Relaxed structures: Pnma AlO2H(100) on Fd-3m Ge(100)

4 cells of AlO2H(100) on 3 of Ge(100), with [010] along [001]; the film is strained by −0.2% and −2.7% in the plane and +0.9% along its normal. The learned potential PET-MAD placed the film on the substrate, for up to three pairs of terminations. DFT then relaxed up to 6 Å on each side of the interface, with the rest of the substrate held and the rest of the film rigid, and the same atoms of each slab alone.

The interface (32 Al, 48 Ge, 38 H and 64 O atoms), relaxed in r2SCAN+rVV10:
182
Lattice="4.0008 4.0008 0 -8.0016 4.0008 0 0 0 56" pbc="T T F"
H -2.807 2.016 6.854
H -1.188 2.007 6.859
H 1.194 2.016 6.854
H -5.189 6.008 6.859
H -2.807 6.016 6.854
H -1.188 6.008 6.859
Ge -3.996 2.009 7.798
Ge 0.005 2.009 7.798
Ge -3.996 6.01 7.798
Ge 0.003 0.008 9.176
Ge -3.997 4.009 9.176
Ge 0.003 4.009 9.176
Ge -5.998 4.005 10.585
Ge -1.997 4.005 10.585
Ge 2.004 4.005 10.585
Ge -2 2.005 12.006
Ge 2.001 2.005 12.006
Ge -2 6.005 12.006
Ge -4.001 2 13.422
Ge 0 2 13.422
Ge -4.001 6.001 13.422
Ge 0 0 14.837
Ge -4.001 4.001 14.837
Ge 0 4.001 14.837
Ge -6.001 4.001 16.251
Ge -2 4.001 16.251
Ge 2 4.001 16.251
Ge -2 2 17.666
Ge 2 2 17.666
Ge -2 6.001 17.666
Ge -4.001 2 19.08
Ge 0 2 19.08
Ge -4.001 6.001 19.08
Ge 0 0 20.495
Ge -4.001 4.001 20.495
Ge 0 4.001 20.495
Ge -6.001 4.001 21.909
Ge -2 4.001 21.909
Ge 2 4.001 21.909
Ge -2 2 23.324
Ge 2 2 23.324
Ge -2 6.001 23.324
Ge -0.005 1.963 24.736
Ge -4.003 6.038 24.693
Ge -3.991 2 24.79
Ge -3.966 4.1 26.121
Ge 0.006 3.922 26.182
Ge -4.01 7.976 26.179
Ge -5.952 4.007 27.516
Ge -1.988 4.129 27.621
Ge 2.011 3.891 27.705
Ge -2.877 2.026 28.649
Ge 1.137 1.855 28.867
Ge -1.375 6.114 28.996
H -3.06 6.585 30.412
H -0.134 3.339 30.455
H -5.028 4.422 30.552
O -2.575 1.955 30.775
O -5.661 5.127 30.767
O -3.741 7.161 30.819
O -0.706 3.998 30.88
H -1.894 1.292 31.074
Al -7.217 4.622 31.837
Al -0.274 5.592 31.776
Al -2.2 3.6 31.873
Al -5.185 6.622 31.857
O -3.96 3.348 32.246
O 1.062 2.358 32.315
O 2.999 4.41 32.296
O -1.982 5.336 32.343
O -1.463 2.838 33.316
O -6.451 3.849 33.275
O 0.534 4.863 33.27
O -4.453 5.85 33.299
Al -1.731 1.111 33.824
Al 0.287 3.114 33.784
Al -4.704 4.095 33.779
Al -2.708 6.106 33.801
H 0.699 0.706 34.334
H 2.687 2.7 34.33
H -2.304 3.701 34.341
H -0.311 5.701 34.289
O 0.028 1.366 34.666
O 2.025 3.373 34.663
O -2.981 4.361 34.669
O -0.967 6.372 34.654
O -2.208 1.594 35.661
O -0.207 3.594 35.661
O -5.208 4.595 35.661
O -3.208 6.595 35.661
H -2.854 2.264 36.047
H -0.853 4.264 36.047
H -5.854 5.265 36.047
H -3.854 7.265 36.047
Al -0.451 1.85 36.499
Al -5.453 2.85 36.499
Al 1.549 3.851 36.499
Al -3.452 4.851 36.499
O 1.29 2.112 37.04
O -3.711 3.112 37.04
O 3.29 4.112 37.04
O -1.711 5.112 37.04
O -1.203 2.612 38.011
O -6.204 3.612 38.011
O 0.797 4.612 38.011
O -4.204 5.612 38.011
Al -2.947 2.353 38.548
Al -0.947 4.353 38.548
Al -5.948 5.353 38.548
Al -3.948 7.354 38.548
H -0.351 1.772 39.004
H -5.352 2.772 39.004
H 1.649 3.772 39.004
H -3.352 4.772 39.004
O 0.293 1.098 39.387
O 2.294 3.098 39.387
O -2.707 4.098 39.387
O -0.707 6.099 39.387
O -2.482 1.876 40.389
O -0.481 3.876 40.389
O -5.482 4.876 40.389
O -3.482 6.877 40.389
H -1.838 1.203 40.776
H 0.162 3.204 40.776
H -4.839 4.204 40.776
H -2.838 6.204 40.776
Al -2.238 3.621 41.232
Al -7.239 4.621 41.232
Al -0.237 5.621 41.232
Al -5.238 6.622 41.232
O 1.022 2.359 41.769
O -3.979 3.359 41.769
O 3.023 4.36 41.769
O -1.978 5.36 41.769
O -1.475 2.862 42.739
O -6.476 3.862 42.739
O 0.525 4.862 42.739
O -4.476 5.862 42.739
Al -1.735 1.123 43.278
Al 0.265 3.123 43.278
Al -4.736 4.123 43.278
Al -2.735 6.124 43.278
H 0.675 0.707 43.734
H 2.675 2.708 43.734
H -2.326 3.708 43.734
H -0.325 5.708 43.734
O 0.027 1.377 44.119
O 2.027 3.377 44.119
O -2.974 4.377 44.119
O -0.974 6.378 44.119
O -2.206 1.6 45.119
O -0.205 3.601 45.119
O -5.206 4.601 45.119
O -3.206 6.601 45.119
H -2.873 2.265 45.469
H -0.872 4.265 45.469
H -5.873 5.266 45.469
H -3.873 7.266 45.469
Al -0.465 1.862 45.977
Al -5.465 2.862 45.977
Al 1.536 3.862 45.977
Al -3.465 4.862 45.977
O 1.286 2.112 46.47
O -3.715 3.112 46.47
O 3.287 4.113 46.47
O -1.714 5.113 46.47
O -1.187 2.587 47.498
O -6.188 3.587 47.498
O 0.813 4.587 47.498
O -4.188 5.588 47.498
Al -2.972 2.372 47.926
Al -0.971 4.372 47.926
Al -5.972 5.373 47.926
Al -3.972 7.373 47.926
O 0.524 0.876 48.964
O 2.524 2.877 48.964
O -2.477 3.877 48.964
O -0.477 5.877 48.964
H -0.153 1.555 49.076
H 1.847 3.555 49.076
H -3.154 4.556 49.076
H -1.153 6.556 49.076

The strained slab of Pnma AlO2H(100) alone (32 Al, 32 H and 64 O atoms), relaxed in r2SCAN+rVV10:
128
Lattice="4.0008 4.0008 0 -8.0016 4.0008 0 0 0 32" pbc="T T F"
H -0.128 3.558 6.643
H -5.141 4.569 6.619
O -0.733 4.163 7.077
O -5.744 5.172 7.058
O -2.613 2.042 7.162
O -3.605 7.035 7.178
H -1.929 1.359 7.289
H -2.922 6.352 7.308
Al -2.18 3.596 8.154
Al -7.173 4.602 8.154
Al -0.167 5.61 8.154
Al -5.174 6.601 8.154
O 1.065 2.364 8.634
O -3.955 3.384 8.588
O 3.039 4.391 8.57
O -1.948 5.377 8.616
O -1.426 2.858 9.614
O -6.43 3.855 9.615
O 0.572 4.856 9.614
O -4.427 5.858 9.615
Al -1.682 1.111 10.115
Al 0.322 3.108 10.113
Al -4.681 4.109 10.105
Al -2.681 6.11 10.124
H -2.273 3.705 10.637
H -7.273 4.707 10.637
H -0.275 5.702 10.637
H -5.276 6.704 10.636
O 0.055 1.367 10.976
O 2.065 3.376 10.975
O -2.943 4.369 10.976
O -0.939 6.372 10.976
O -2.173 1.596 11.976
O -0.172 3.596 11.976
O -5.173 4.596 11.976
O -3.173 6.597 11.976
H -2.819 2.266 12.363
H -0.818 4.266 12.363
H -5.819 5.266 12.363
H -3.819 7.267 12.363
Al -0.416 1.852 12.815
Al -5.418 2.852 12.815
Al 1.584 3.852 12.815
Al -3.417 4.853 12.815
O 1.325 2.113 13.356
O -3.676 3.113 13.356
O 3.325 4.114 13.356
O -1.676 5.114 13.356
O -1.168 2.613 14.327
O -6.169 3.614 14.327
O 0.832 4.614 14.327
O -4.169 5.614 14.327
Al -2.912 2.354 14.863
Al -0.912 4.354 14.863
Al -5.913 5.355 14.863
Al -3.913 7.355 14.863
H -0.316 1.773 15.32
H -5.317 2.773 15.32
H 1.684 3.773 15.32
H -3.317 4.774 15.32
O 0.328 1.099 15.703
O 2.329 3.1 15.703
O -2.672 4.1 15.703
O -0.672 6.101 15.703
O -2.447 1.877 16.705
O -0.446 3.878 16.705
O -5.447 4.878 16.705
O -3.447 6.878 16.705
H -1.803 1.205 17.091
H 0.197 3.205 17.091
H -4.804 4.205 17.091
H -2.803 6.206 17.091
Al -2.203 3.623 17.548
Al -7.204 4.623 17.548
Al -0.202 5.623 17.548
Al -5.203 6.623 17.548
O 1.057 2.361 18.085
O -3.944 3.361 18.085
O 3.058 4.361 18.085
O -1.943 5.361 18.085
O -1.44 2.864 19.054
O -6.441 3.864 19.054
O 0.561 4.864 19.054
O -4.441 5.864 19.054
Al -1.7 1.124 19.593
Al 0.3 3.125 19.593
Al -4.701 4.125 19.593
Al -2.7 6.125 19.593
H 0.71 0.709 20.05
H 2.71 2.709 20.05
H -2.291 3.71 20.05
H -0.29 5.71 20.05
O 0.062 1.378 20.434
O 2.062 3.379 20.434
O -2.939 4.379 20.434
O -0.939 6.379 20.434
O -2.171 1.602 21.435
O -0.17 3.602 21.435
O -5.171 4.603 21.435
O -3.171 6.603 21.435
H -2.838 2.267 21.785
H -0.837 4.267 21.785
H -5.838 5.267 21.785
H -3.838 7.268 21.785
Al -0.43 1.863 22.292
Al -5.431 2.863 22.292
Al 1.571 3.864 22.292
Al -3.43 4.864 22.292
O 1.321 2.114 22.786
O -3.68 3.114 22.786
O 3.322 4.114 22.786
O -1.679 5.114 22.786
O -1.152 2.589 23.814
O -6.153 3.589 23.814
O 0.848 4.589 23.814
O -4.153 5.589 23.814
Al -2.937 2.374 24.242
Al -0.936 4.374 24.242
Al -5.937 5.374 24.242
Al -3.937 7.375 24.242
O 0.559 0.878 25.28
O 2.559 2.878 25.28
O -2.442 3.878 25.28
O -0.442 5.879 25.28
H -0.118 1.557 25.392
H 1.882 3.557 25.392
H -3.119 4.557 25.392
H -1.118 6.558 25.392
